Relaxed point defects in Sm4PtPdCd2O12 (P-1)

Each is one defect in a periodic cell, named by the atoms that it adds and removes. Nearby atoms may have rearranged, and its site needn't be the most stable one. Unless it was free, the lattice is the bulk crystal's, which may come from another functional.

One O vacancy (Cd8O47Pd4Pt4Sm16, charge +2), loosely relaxed in r2SCAN:
79
Lattice="10.978 0 0.0015 5.4699 -5.9106 -7.9336 5.4616 5.9355 -7.9336" pbc="T T T"
Pt 10.939 0.043 -15.814
O 10.166 -0.331 -13.998
O 15.879 -0.344 -13.989
Sm 13.739 0.312 -13.919
Sm 18.98 0.425 -13.868
O 18.225 -1.259 -12.428
O 12.718 -1.215 -12.447
O 17.47 1.981 -12.248
Pd 13.662 -2.941 -11.897
Cd 10.911 0.001 -11.932
Pd 8.227 2.964 -11.908
Cd 16.421 0.01 -11.842
O 9.836 -1.904 -11.455
O 14.445 1.175 -11.473
O 15.273 -1.85 -11.399
O 9.17 1.268 -11.327
O 12.941 -2.627 -10.056
O 12.892 3.3 -10.12
Sm 16.284 -3.356 -9.986
O 7.513 -2.648 -10.004
Sm 16.396 2.565 -9.955
O 7.589 3.332 -10.037
Sm 10.78 -3.369 -9.935
Sm 8.356 -0.452 -9.864
Sm 13.768 -0.425 -9.892
O 11.62 0.385 -9.852
O 17.193 0.357 -9.795
Sm 10.731 2.569 -9.822
O 15.527 4.305 -8.611
O 14.864 -4.788 -8.462
O 10.033 -1.724 -8.456
O 14.829 1.112 -8.511
O 9.994 4.269 -8.511
O 15.612 -1.773 -8.387
O 9.283 -4.881 -8.326
O 9.264 1.05 -8.323
Cd 13.674 -2.972 -7.967
Pt 16.454 0.046 -7.957
Cd 13.725 2.968 -8.002
Cd 8.153 -2.976 -7.871
Pt 10.962 0.013 -7.941
Cd 8.193 2.988 -7.899
O 12.678 -0.992 -7.554
O 12.695 4.918 -7.576
O 7.144 -0.996 -7.494
O 11.877 1.749 -7.404
O 6.339 1.794 -7.439
O 7.075 4.833 -7.398
O 11.901 -4.208 -7.333
O 6.438 -4.301 -7.034
O 10.314 -0.312 -6.058
O 4.723 -0.224 -6.103
Sm 5.465 -2.396 -6.046
Sm 8.128 0.46 -5.965
Sm 11.099 -2.533 -5.938
Sm 13.531 0.467 -5.948
Sm 5.562 3.368 -5.906
Sm 11.124 3.356 -5.909
O 8.945 -3.34 -5.816
O 14.362 -3.326 -5.84
O 8.943 2.682 -5.805
O 14.344 2.658 -5.833
O 7.253 -1.303 -4.631
O 12.798 -1.262 -4.521
O 6.587 1.884 -4.465
O 12.032 1.902 -4.364
Pd 8.208 -2.959 -4.008
Cd 5.49 -0.019 -3.97
Cd 10.993 -0.015 -3.901
Pd 2.718 2.954 -3.948
O 4.542 -2.063 -3.694
O 9.83 -1.887 -3.534
O 3.66 1.233 -3.421
O 9.13 1.239 -3.448
Sm 2.873 -0.389 -1.959
Sm 8.328 -0.405 -1.953
O 6.168 0.366 -1.882
O 11.727 0.381 -1.783
Pt 5.525 0.004 -0.012

One O vacancy (Cd8O47Pd4Pt4Sm16, charge +1, atomic moments summing to 0.9 μB), relaxed in r2SCAN:
79
Lattice="10.978 0 0.0015 5.4699 -5.9106 -7.9336 5.4616 5.9355 -7.9336" pbc="T T T"
Pt 10.934 0.042 -15.808
O 10.155 -0.333 -13.988
O 15.857 -0.34 -13.994
Sm 13.719 0.339 -13.898
Sm 18.978 0.438 -13.867
O 12.708 -1.226 -12.451
O 18.222 -1.255 -12.434
O 17.494 1.963 -12.271
Pd 13.594 2.932 -11.957
Pd 8.188 -2.952 -11.883
Cd 10.916 0.008 -11.934
Pd 8.236 2.967 -11.908
Cd 16.414 0.015 -11.845
O 14.429 1.142 -11.488
O 9.833 -1.898 -11.442
O 15.282 -1.86 -11.403
O 9.174 1.266 -11.327
O 12.948 -2.63 -10.053
O 12.881 3.294 -10.104
Sm 16.275 -3.369 -9.974
O 7.5 -2.638 -10.012
Sm 16.374 2.582 -9.97
O 7.579 3.33 -10.038
Sm 10.787 -3.369 -9.926
Sm 8.351 -0.448 -9.861
Sm 13.777 -0.428 -9.899
O 11.628 0.379 -9.858
O 17.192 0.366 -9.802
Sm 10.745 2.568 -9.827
O 15.521 4.274 -8.58
O 14.847 -4.801 -8.464
O 10.026 -1.723 -8.461
O 14.824 1.11 -8.511
O 9.998 4.27 -8.514
O 15.611 -1.771 -8.395
O 9.292 -4.876 -8.349
O 9.265 1.059 -8.331
Pt 16.455 0.047 -7.961
Cd 13.72 2.967 -7.998
Cd 8.143 -2.988 -7.889
Cd 13.678 -2.97 -7.949
Pt 10.96 0.012 -7.949
Cd 8.191 2.993 -7.901
O 12.673 -0.997 -7.553
O 12.683 4.908 -7.552
O 7.155 -0.995 -7.506
O 6.347 1.787 -7.429
O 11.869 1.752 -7.408
O 7.076 4.838 -7.387
O 11.893 -4.196 -7.322
O 6.426 -4.288 -7.047
O 10.317 -0.304 -6.065
O 4.718 -0.232 -6.104
Sm 5.513 -2.389 -6.014
Sm 8.126 0.454 -5.959
Sm 13.531 0.458 -5.955
Sm 11.055 -2.532 -5.898
Sm 5.561 3.375 -5.918
Sm 11.126 3.365 -5.912
O 8.923 -3.34 -5.833
O 14.396 -3.321 -5.831
O 8.946 2.677 -5.807
O 14.347 2.653 -5.831
O 7.239 -1.283 -4.629
O 12.828 -1.249 -4.515
O 6.587 1.89 -4.47
O 12.04 1.903 -4.377
Cd 5.493 -0.008 -3.962
Pd 8.194 2.967 -3.966
Cd 11.003 -0.011 -3.903
O 4.53 -2.04 -3.667
O 9.905 -1.881 -3.535
O 9.13 1.24 -3.452
O 3.669 1.248 -3.412
Sm 2.874 -0.393 -1.972
Sm 8.359 -0.447 -1.984
O 6.198 0.367 -1.875
O 11.742 0.386 -1.778
Pt 5.528 0.008 -0.012

One Sm vacancy (Cd8O48Pd4Pt4Sm15, charge -3), loosely relaxed in r2SCAN:
79
Lattice="10.978 0 0.0015 5.4699 -5.9106 -7.9336 5.4616 5.9355 -7.9336" pbc="T T T"
O 15.673 -0.646 -14.263
O 10.3 -0.315 -13.968
Sm 19.063 0.427 -13.735
O 12.817 -1.489 -12.89
Cd 15.226 0.411 -12.561
O 18.288 -1.262 -12.227
O 17.414 1.933 -12.176
O 11.882 2.103 -12.2
Cd 11.368 -0.019 -12.031
O 9.989 -1.92 -11.676
O 9.096 1.208 -11.499
O 15.232 -1.719 -11.365
O 14.482 1.488 -10.889
O 12.838 -2.464 -10.151
O 12.732 3.568 -10.094
Sm 10.703 -3.329 -10.028
O 7.837 -2.777 -9.958
Sm 10.574 2.494 -10.045
O 7.722 3.234 -10.001
Sm 16.537 -3.204 -9.927
Sm 8.241 -0.466 -9.942
Sm 16.57 2.489 -9.899
O 17.006 0.213 -9.84
O 11.721 0.405 -9.783
Sm 13.907 -0.44 -9.709
O 10.037 4.335 -8.786
O 9.505 -4.811 -8.687
O 10.001 -1.704 -8.555
O 15.454 -1.758 -8.383
O 9.3 1.049 -8.418
O 15.611 4.096 -8.334
Cd 13.579 2.864 -8.164
Cd 13.568 -3.12 -8.113
O 14.698 0.966 -8.071
O 14.552 -5.066 -8.001
Pt 16.412 -5.868 -7.929
Pt 5.475 -0.027 -7.931
Pt 10.957 -0.03 -7.94
O 7.24 5.218 -7.922
O 7.194 -1.102 -7.756
O 6.116 -3.977 -7.649
Cd 8.267 -3.299 -7.645
O 6.407 1.763 -7.556
O 12.619 -1.119 -7.434
O 12.606 4.773 -7.361
O 11.88 -4.307 -7.164
O 11.919 1.621 -7.22
Cd 8.53 3.809 -7.15
Sm 8.043 0.491 -6.276
O 10.176 -0.436 -6.105
O 4.881 -0.299 -6.01
Sm 5.441 3.32 -6.018
O 14.227 -3.225 -5.888
Sm 5.457 -2.549 -5.93
Sm 11.188 -2.534 -5.857
Sm 13.671 0.39 -5.898
O 14.19 2.697 -5.897
Sm 11.417 3.391 -5.779
O 9.089 -3.456 -5.596
O 9.241 2.438 -5.649
O 7.344 -1.284 -4.798
O 6.727 1.796 -4.642
O 12.705 -1.207 -4.405
O 12.099 1.895 -4.186
Pd 13.669 -2.961 -3.981
Cd 10.757 0.107 -4.046
Pd 2.824 2.931 -3.957
Pd 8.262 2.953 -3.969
Pd 8.156 -2.881 -3.89
Cd 5.712 -0.078 -3.85
O 4.372 -1.899 -3.7
O 3.765 1.164 -3.628
O 9.829 -1.86 -3.359
O 9.24 1.452 -3.029
Sm 2.754 -0.414 -2.073
O 11.496 0.383 -1.913
Sm 8.527 -0.419 -1.835
O 6.443 0.551 -1.835
Pt 5.565 -0.029 -0.09

One Pd vacancy (Cd8O48Pd3Pt4Sm16, charge -4), loosely relaxed in r2SCAN:
79
Lattice="10.978 0 0.0015 5.4699 -5.9106 -7.9336 5.4616 5.9355 -7.9336" pbc="T T T"
O 9.983 -0.486 -14.131
O 15.766 -0.162 -13.959
Sm 18.854 0.523 -13.844
Sm 13.57 0.589 -13.518
O 18.195 -1.352 -12.608
O 17.433 2.067 -12.446
O 12.687 -1.199 -12.204
O 11.951 1.785 -12.093
Cd 10.638 0.108 -12.023
Pd 19.173 2.978 -11.9
O 15.468 -2.066 -11.736
Cd 16.608 -0.127 -11.694
O 8.691 1.061 -11.464
O 14.728 0.928 -11.444
O 9.759 -1.836 -11.27
Sm 15.936 2.564 -10.261
O 7.307 -2.522 -10.14
O 7.3 3.41 -10.128
Sm 16.132 -3.428 -10.039
O 13.222 -2.706 -9.961
Sm 10.952 -3.404 -9.856
Sm 13.672 -0.389 -9.942
Sm 11.29 2.623 -9.91
O 13.362 3.196 -9.864
O 11.458 0.309 -9.845
Sm 8.37 -0.451 -9.734
O 17.289 0.584 -9.683
O 15.513 -1.579 -8.793
O 15.617 4.287 -8.74
O 14.82 -4.879 -8.622
O 9.394 -4.8 -8.52
O 14.764 1.085 -8.381
O 10.013 4.161 -8.422
O 10.029 -1.775 -8.344
O 9.213 1.018 -8.198
Cd 7.96 -3.178 -8.133
Cd 7.998 2.915 -8.104
Pt 10.953 0.01 -7.934
Pt 16.442 0.01 -7.933
Pt 10.95 5.933 -7.934
Pt 16.438 5.933 -7.933
Cd 13.91 -2.895 -7.764
O 12.693 -0.998 -7.67
Cd 13.948 3.197 -7.735
O 7.143 -1.066 -7.487
O 11.878 1.795 -7.525
O 11.895 -4.141 -7.446
O 12.515 4.82 -7.348
O 7.088 4.898 -7.247
O 6.291 -4.267 -7.128
O 6.394 1.598 -7.075
O 4.617 -0.564 -6.185
Sm 13.537 0.471 -6.135
O 8.547 -3.177 -6.004
Sm 10.618 -2.602 -5.958
O 10.45 -0.288 -6.023
Sm 10.957 3.424 -6.013
Sm 8.235 0.408 -5.926
O 8.686 2.727 -5.907
Sm 5.776 3.447 -5.829
O 14.608 -3.391 -5.74
O 14.601 2.542 -5.728
Sm 5.972 -2.543 -5.609
O 12.148 1.855 -4.599
O 13.216 -1.042 -4.405
O 7.179 -0.908 -4.424
Cd 5.299 0.147 -4.175
O 6.439 2.086 -4.131
Pd 8.219 2.966 -3.967
Pd 13.708 2.965 -3.967
O 9.957 -1.765 -3.775
Cd 11.27 -0.088 -3.845
O 9.221 1.22 -3.664
O 4.473 -2.048 -3.422
O 3.713 1.371 -3.26
Sm 8.338 -0.57 -2.352
Sm 3.054 -0.504 -2.024
O 6.142 0.182 -1.909
O 11.925 0.506 -1.737

One interstitial O atom (Cd8O49Pd4Pt4Sm16, charge -2), loosely relaxed in r2SCAN:
81
Lattice="10.978 0 0.0015 5.4699 -5.9106 -7.9336 5.4616 5.9355 -7.9336" pbc="T T T"
O 15.561 -0.498 -14.089
Sm 13.429 0.409 -14.114
O 10.388 -0.32 -13.955
Sm 19.126 0.409 -13.806
O 12.722 -1.425 -12.934
O 12.106 1.774 -12.515
O 18.142 -1.202 -12.29
O 17.568 1.848 -12.175
Cd 16.204 0.115 -12.035
Pd 13.73 2.89 -12.004
Pd 8.22 2.966 -11.904
Pd 13.594 -2.83 -11.772
Cd 11.238 -0.169 -11.761
O 9.798 -1.875 -11.695
O 9.231 1.227 -11.544
O 15.212 -1.717 -11.267
O 14.637 1.376 -11.011
O 14.394 -3.933 -10.261
O 12.84 3.518 -10.262
O 12.556 -2.134 -10.229
Sm 10.604 -3.417 -10.149
Sm 10.709 2.567 -10.087
O 7.806 -2.682 -9.981
Sm 8.289 -0.378 -9.997
O 7.742 3.191 -9.982
Sm 16.527 -3.239 -9.852
Sm 16.497 2.577 -9.913
O 17.036 0.306 -9.834
O 11.864 0.58 -9.757
Sm 13.98 -0.376 -9.672
O 10.063 -1.597 -8.772
O 10.014 4.275 -8.697
O 9.315 -4.82 -8.516
O 9.419 1.139 -8.52
O 15.526 4.121 -8.393
Cd 13.478 -3.126 -8.293
O 15.559 -1.741 -8.293
Cd 13.522 2.909 -8.178
Pt 11.032 -0.001 -7.994
O 14.776 1.053 -8.04
O 14.689 -4.992 -7.931
O 7.299 -0.944 -7.86
Pt 5.543 0.025 -7.905
O 7.245 4.96 -7.882
Pt 10.924 5.911 -7.943
Pt 16.435 5.904 -7.94
Cd 8.436 -2.816 -7.718
Cd 8.384 3.052 -7.699
O 6.403 -4.147 -7.563
O 12.665 -1.109 -7.444
O 6.459 1.802 -7.449
O 12.529 4.8 -7.366
O 11.887 -4.323 -7.197
O 11.946 1.606 -7.184
O 10.233 -0.522 -6.229
Sm 8.125 0.372 -6.078
Sm 5.352 -2.676 -6.044
O 4.96 -0.289 -5.997
Sm 5.382 3.294 -5.968
O 14.089 -3.199 -5.906
Sm 13.722 0.397 -5.887
O 14.109 2.719 -5.903
Sm 11.205 3.356 -5.854
O 9.195 -3.592 -5.769
Sm 11.309 -2.563 -5.806
O 9.105 2.463 -5.61
O 7.229 -1.716 -5.178
O 12.759 -1.203 -4.349
O 6.434 2.005 -4.318
O 11.901 1.958 -4.173
Cd 10.698 0.054 -4.052
O 8.509 0.116 -3.959
Pd 13.643 2.962 -3.983
Cd 5.98 -0.206 -3.929
O 4.443 -1.894 -3.733
O 10.037 -2.108 -3.622
O 3.627 1.199 -3.636
Sm 2.783 -0.438 -2.088
O 11.487 0.322 -1.934
Sm 8.462 -0.312 -1.844
O 6.269 0.456 -1.798

One interstitial O atom (Cd8O49Pd4Pt4Sm16, charge -1, atomic moments summing to 0.9 μB), loosely relaxed in r2SCAN:
81
Lattice="10.978 0 0.0015 5.4699 -5.9106 -7.9336 5.4616 5.9355 -7.9336" pbc="T T T"
O 15.581 -0.479 -14.075
Sm 13.45 0.425 -14.079
O 10.37 -0.274 -13.968
Sm 19.116 0.418 -13.815
O 12.73 -1.362 -12.806
O 12.131 1.798 -12.539
O 18.178 -1.204 -12.304
O 17.531 1.911 -12.146
Cd 16.228 0.113 -12.025
Pd 13.729 2.911 -11.971
Pd 8.223 2.978 -11.896
Pd 13.647 -2.87 -11.835
Cd 11.163 -0.089 -11.799
O 9.85 -1.888 -11.686
O 9.205 1.229 -11.515
O 15.243 -1.754 -11.278
O 14.645 1.378 -11.035
O 12.839 3.458 -10.213
Sm 10.657 -3.4 -10.128
O 12.734 -2.341 -10.138
O 7.798 -2.703 -9.997
Sm 8.282 -0.397 -10.001
Sm 10.695 2.566 -10.045
O 7.743 3.221 -9.977
Sm 16.554 -3.25 -9.868
O 17.031 0.287 -9.85
Sm 16.502 2.577 -9.905
O 11.81 0.516 -9.757
Sm 13.94 -0.391 -9.724
O 10.054 -1.608 -8.738
O 10.015 4.3 -8.69
O 9.34 -4.804 -8.511
O 9.367 1.124 -8.485
O 15.532 4.128 -8.366
O 15.536 -1.78 -8.312
Cd 13.51 -3.098 -8.185
O 14.723 0.985 -8.061
Cd 13.542 2.866 -8.144
O 14.666 -4.967 -8.007
Pt 10.996 0.001 -7.964
O 7.266 -0.971 -7.864
Pt 5.503 0.004 -7.931
Pt 10.939 5.928 -7.934
O 7.232 4.983 -7.835
Cd 8.437 -2.834 -7.73
Cd 8.372 3.08 -7.736
O 6.398 -4.125 -7.57
O 6.412 1.8 -7.503
O 12.618 -1.104 -7.408
O 12.552 4.803 -7.385
O 11.889 -4.308 -7.165
O 11.914 1.626 -7.195
O 10.189 -0.47 -6.177
Sm 8.048 0.409 -6.173
Sm 5.383 -2.646 -6.02
O 4.943 -0.302 -6.016
Sm 5.41 3.341 -5.973
O 14.137 -3.205 -5.892
Sm 13.7 0.401 -5.879
O 14.164 2.712 -5.91
Sm 11.282 -2.526 -5.785
Sm 11.216 3.369 -5.847
O 9.179 -3.538 -5.75
O 9.073 2.487 -5.666
O 7.264 -1.638 -5.085
O 6.483 2.009 -4.397
O 12.769 -1.196 -4.339
O 11.958 1.949 -4.207
O 8.317 0.046 -3.974
Cd 10.652 0.116 -4.032
Pd 13.688 2.957 -3.993
Cd 5.866 -0.144 -3.918
O 4.474 -1.929 -3.732
O 3.675 1.194 -3.63
O 9.957 -2.016 -3.512
O 9.154 1.694 -2.798
Sm 2.775 -0.407 -2.079
O 11.521 0.318 -1.933
Sm 8.451 -0.417 -1.789
O 6.299 0.456 -1.787
Pt 10.972 -0.004 -0.017

One interstitial Sm atom (Cd8O48Pd4Pt4Sm17, charge +3), loosely relaxed in r2SCAN:
81
Lattice="10.978 0 0.0015 5.4699 -5.9106 -7.9336 5.4616 5.9355 -7.9336" pbc="T T T"
O 15.603 -0.4 -14.084
O 10.477 -0.168 -13.953
Sm 13.467 0.42 -13.909
Sm 19.194 0.367 -13.859
O 12.675 -1.355 -12.679
O 18.137 -1.135 -12.412
O 12.141 1.873 -12.373
O 17.592 1.8 -12.098
Cd 16.195 0.145 -12.004
Pd 13.623 -2.905 -11.9
Pd 19.032 -2.839 -11.894
Pd 8.255 2.847 -11.867
Pd 13.736 2.983 -11.814
O 9.816 -1.906 -11.717
Cd 11.121 -0.086 -11.71
O 9.251 1.169 -11.527
O 15.167 -1.737 -11.388
O 14.644 1.458 -10.934
Sm 10.807 -3.28 -10.139
O 12.913 -2.445 -10.082
O 7.338 -2.33 -10.058
O 12.841 3.509 -10.097
Sm 16.09 -3.252 -9.998
Sm 8.083 -0.143 -9.972
Sm 10.776 2.509 -9.982
O 7.713 2.945 -9.938
O 16.825 0.351 -9.762
Sm 16.406 2.63 -9.792
Sm 13.946 -0.352 -9.714
O 11.827 0.478 -9.65
Cd 7.795 -4.243 -9.332
O 9.939 -1.519 -8.861
O 10.064 4.328 -8.691
O 9.373 1.175 -8.486
O 9.6 -4.37 -8.251
O 15.501 -1.731 -8.286
O 15.552 4.252 -8.275
O 14.824 -4.822 -8.187
Cd 13.484 2.848 -8.064
Cd 13.531 -2.995 -8.019
O 14.605 0.973 -7.972
Pt 5.578 -5.842 -7.932
Pt 10.993 -5.847 -7.924
Pt 10.916 -0.004 -7.914
O 7.385 5.102 -7.851
Pt 5.405 0.065 -7.829
O 7.187 -0.776 -7.687
Cd 8.354 3.097 -7.732
O 12.58 4.834 -7.473
O 6.609 -4.067 -7.412
O 6.333 1.855 -7.421
Sm 8.6 -2.351 -7.269
O 12.501 -1.13 -7.267
O 12.009 -4.339 -7.1
O 11.851 1.572 -7.081
O 9.96 -0.64 -6.192
Sm 5.404 -2.619 -5.908
O 4.901 -0.297 -5.897
Sm 7.878 0.609 -5.923
Sm 5.335 3.408 -5.94
Sm 11.179 3.435 -5.887
O 14.191 -3.241 -5.845
Sm 13.656 0.411 -5.837
O 14.127 2.703 -5.826
Sm 11.416 -2.612 -5.682
O 9.025 2.573 -5.721
O 9.265 -3.553 -5.504
O 7.359 -1.443 -4.902
O 6.508 1.913 -4.43
O 12.783 -1.287 -4.276
O 11.828 2.066 -4.161
Cd 10.777 0.091 -4.122
Cd 5.71 -0.146 -3.792
O 4.468 -1.996 -3.663
O 3.519 1.248 -3.384
O 9.863 -1.81 -3.324
O 9.042 1.306 -3.283
Sm 2.894 -0.836 -2.197
O 11.628 0.36 -1.932
Sm 8.466 -0.406 -1.78
O 6.331 0.522 -1.795

One interstitial Cd atom (Cd9O48Pd4Pt4Sm16, charge +2), loosely relaxed in r2SCAN:
81
Lattice="10.978 0 0.0015 5.4699 -5.9106 -7.9336 5.4616 5.9355 -7.9336" pbc="T T T"
Pt 10.967 0.051 -15.812
O 15.705 -0.312 -14.069
O 10.188 -0.25 -13.986
Sm 19.011 0.407 -13.821
Sm 13.546 0.371 -13.714
O 18.103 -1.217 -12.499
O 12.642 -1.232 -12.375
O 12.107 1.91 -12.267
O 17.55 1.925 -12.175
Pd 19.067 -2.887 -11.958
Pd 13.617 -2.88 -11.886
Cd 16.339 0.09 -11.908
Cd 10.91 0.026 -11.841
Pd 8.229 2.962 -11.845
Pd 13.754 2.973 -11.797
O 9.741 -1.852 -11.506
O 15.159 -1.714 -11.405
O 9.134 1.266 -11.343
O 14.637 1.352 -11.043
O 7.278 -2.434 -10.196
Sm 10.802 -3.324 -10.051
Sm 16.083 -3.303 -10.119
O 12.909 3.437 -10.059
O 12.977 -2.603 -10.02
O 7.587 3.289 -9.989
Sm 8.277 -0.349 -9.856
Sm 10.823 2.52 -9.926
Sm 13.816 -0.398 -9.758
O 17.063 0.371 -9.776
Sm 16.403 2.591 -9.847
O 11.675 0.361 -9.746
O 9.494 -4.82 -8.663
Cd 7.708 -3.786 -8.706
O 9.988 -1.678 -8.568
O 10.071 4.28 -8.613
O 14.915 -4.754 -8.488
O 15.606 -1.763 -8.398
O 9.34 1.153 -8.364
O 15.533 4.254 -8.445
O 14.676 0.962 -8.12
Cd 13.696 -2.991 -7.959
Cd 13.676 2.951 -8.021
Pt 5.467 0.034 -7.891
Pt 10.948 0.004 -7.904
Cd 8.256 3.098 -7.892
O 7.286 -0.759 -7.69
O 12.652 4.884 -7.475
O 12.606 -1.08 -7.402
O 6.338 1.821 -7.403
O 11.964 -4.25 -7.254
O 11.894 1.698 -7.333
O 7.077 4.868 -7.305
O 6.469 -4.28 -7.079
Cd 8.633 -2.09 -6.856
O 10.147 -0.442 -6.075
O 4.851 -0.336 -5.996
Sm 11.129 3.436 -6.001
Sm 13.658 0.488 -5.943
Sm 8.035 0.699 -5.928
O 14.299 2.72 -5.86
Sm 5.494 3.45 -5.935
O 14.272 -3.274 -5.802
Sm 5.457 -2.591 -5.817
Sm 11.411 -2.543 -5.816
O 8.921 2.786 -5.795
O 9.265 -3.538 -5.53
O 7.391 -1.353 -4.775
O 12.862 -1.195 -4.404
O 6.521 1.959 -4.432
O 11.911 1.979 -4.386
Cd 10.97 0.019 -3.966
Cd 5.644 -0.04 -3.934
O 4.474 -1.944 -3.597
O 3.604 1.302 -3.522
O 9.075 1.254 -3.502
O 9.898 -1.836 -3.372
Sm 3.007 -0.512 -2.185
Sm 8.444 -0.403 -1.918
O 6.304 0.41 -1.883
O 11.851 0.454 -1.772
Pt 5.56 0.016 -0.041

One interstitial Pd atom (Cd8O48Pd5Pt4Sm16, charge +2), loosely relaxed in r2SCAN:
81
Lattice="10.978 0 0.0015 5.4699 -5.9106 -7.9336 5.4616 5.9355 -7.9336" pbc="T T T"
Pt 10.941 0.019 -15.841
O 10.078 -0.343 -14.055
O 15.845 -0.299 -14.026
Sm 18.928 0.434 -13.904
Sm 13.633 0.358 -13.809
O 18.151 -1.291 -12.618
O 12.69 -1.179 -12.356
O 12.115 1.847 -12.289
O 17.509 1.957 -12.248
Cd 10.846 0.021 -11.971
Pd 13.638 -2.854 -11.871
Pd 19.123 -2.906 -11.944
Pd 13.758 2.927 -11.865
Pd 8.21 2.975 -11.878
Cd 16.452 -0.004 -11.846
O 9.105 1.275 -11.351
O 9.764 -1.859 -11.342
O 15.151 -1.695 -11.308
O 14.67 1.314 -11.161
O 7.277 -2.415 -10.217
Sm 16.113 -3.312 -10.083
O 12.975 3.352 -10.088
O 12.956 -2.629 -10.018
Sm 10.854 2.495 -9.951
O 7.558 3.334 -10.032
Sm 10.792 -3.35 -9.852
Sm 13.696 -0.372 -9.858
Sm 16.396 2.584 -9.95
Sm 8.368 -0.344 -9.834
O 11.502 0.223 -9.812
O 17.156 0.397 -9.766
Cd 7.743 -3.602 -8.573
O 15.524 4.258 -8.594
O 14.89 -4.779 -8.514
O 10.101 4.196 -8.522
O 9.342 -4.951 -8.408
O 9.393 1.226 -8.37
O 15.742 -1.832 -8.334
O 9.838 -1.78 -8.242
O 14.686 0.859 -8.198
Cd 13.753 -2.952 -7.959
Cd 13.811 2.937 -8.007
Pt 5.511 0.034 -7.891
Pt 10.921 -0.001 -7.888
Cd 8.189 3.056 -7.931
O 7.433 -0.519 -7.667
O 12.722 4.896 -7.621
O 12.568 -1.116 -7.461
O 11.962 1.684 -7.513
O 11.903 -4.177 -7.41
O 6.28 1.859 -7.426
O 7.044 4.833 -7.3
O 6.422 -4.358 -7.084
Pd 8.387 -1.92 -6.695
Sm 11.168 3.392 -6.106
O 4.794 -0.377 -6.041
O 10.349 -0.214 -5.966
Sm 13.585 0.442 -6.008
Sm 11.277 -2.479 -5.879
Sm 8.211 0.758 -5.855
Sm 5.551 3.422 -5.908
O 14.268 -3.311 -5.822
Sm 5.441 -2.649 -5.842
O 14.392 2.623 -5.834
O 8.951 2.892 -5.793
O 9.175 -3.437 -5.692
O 7.365 -1.449 -4.934
O 12.872 -1.202 -4.457
O 6.595 1.937 -4.463
O 12.026 1.935 -4.504
Cd 5.517 0.051 -4.039
Cd 11.07 0.016 -3.837
O 4.469 -1.944 -3.582
O 9.884 -1.839 -3.486
O 9.102 1.26 -3.505
O 3.664 1.36 -3.338
Sm 3.043 -0.501 -2.105
O 6.186 0.354 -1.952
Sm 8.387 -0.42 -1.94
O 11.895 0.49 -1.742
Pt 5.559 -0.014 -0.05

One interstitial Pd atom (Cd8O48Pd5Pt4Sm16, charge +1, atomic moments summing to 1 μB), relaxed in r2SCAN:
81
Lattice="10.978 0 0.0015 5.4699 -5.9106 -7.9336 5.4616 5.9355 -7.9336" pbc="T T T"
O 10.062 -0.374 -14.066
O 15.817 -0.316 -14.021
Sm 18.926 0.444 -13.906
Sm 13.618 0.361 -13.807
O 18.154 -1.294 -12.631
O 12.689 -1.178 -12.346
O 17.524 1.947 -12.29
O 12.092 1.886 -12.249
Cd 10.833 0.043 -11.993
Pd 13.647 -2.866 -11.882
Cd 16.453 0.001 -11.861
Pd 8.216 2.97 -11.89
Pd 13.759 2.939 -11.828
O 9.777 -1.862 -11.375
O 15.166 -1.707 -11.324
O 9.098 1.274 -11.324
O 14.664 1.296 -11.163
O 7.28 -2.424 -10.231
Sm 16.111 -3.323 -10.083
O 12.978 -2.643 -10.018
O 7.544 3.339 -10.046
O 12.975 3.351 -10.044
Sm 10.802 -3.331 -9.857
Sm 13.693 -0.379 -9.871
Sm 10.858 2.509 -9.948
Sm 16.388 2.569 -9.947
Sm 8.38 -0.366 -9.802
O 11.524 0.256 -9.833
O 17.16 0.383 -9.787
Cd 7.724 -3.6 -8.566
O 15.501 4.271 -8.64
O 14.873 -4.791 -8.535
O 10.084 4.207 -8.521
O 9.315 -4.967 -8.393
O 15.768 -1.854 -8.317
O 9.962 -1.722 -8.337
O 9.389 1.212 -8.349
O 14.656 0.874 -8.215
Cd 13.816 2.965 -7.982
Cd 13.771 -2.951 -7.936
Pt 5.491 0.038 -7.918
Pt 10.959 0.02 -7.909
Cd 8.182 3.046 -7.936
Pt 5.452 5.92 -7.914
O 7.38 -0.569 -7.674
O 12.715 4.919 -7.616
O 12.603 -1.102 -7.483
O 11.96 1.738 -7.5
O 6.239 1.88 -7.485
O 11.898 -4.171 -7.398
O 7.024 4.82 -7.301
O 6.391 -4.377 -7.068
Pd 8.361 -2.009 -6.689
Sm 11.147 3.387 -6.091
O 4.798 -0.342 -6.048
O 10.366 -0.214 -5.99
Sm 13.59 0.449 -6.021
Sm 11.228 -2.476 -5.893
Sm 8.21 0.679 -5.872
Sm 5.566 3.411 -5.902
O 14.35 -3.327 -5.812
Sm 5.513 -2.585 -5.828
O 14.41 2.618 -5.833
O 8.931 2.853 -5.806
O 9.172 -3.497 -5.622
O 7.352 -1.303 -4.663
O 12.874 -1.21 -4.486
O 6.607 1.93 -4.477
O 12.025 1.935 -4.496
Cd 5.528 0.05 -4.016
Pd 13.658 3.004 -4.019
Cd 11.076 0.009 -3.847
O 4.455 -1.935 -3.573
O 9.927 -1.865 -3.513
O 9.125 1.263 -3.518
O 3.662 1.359 -3.338
Sm 3.034 -0.496 -2.105
Sm 8.357 -0.421 -1.989
O 6.174 0.37 -1.921
O 11.888 0.489 -1.744
Pt 5.546 -0.007 -0.036
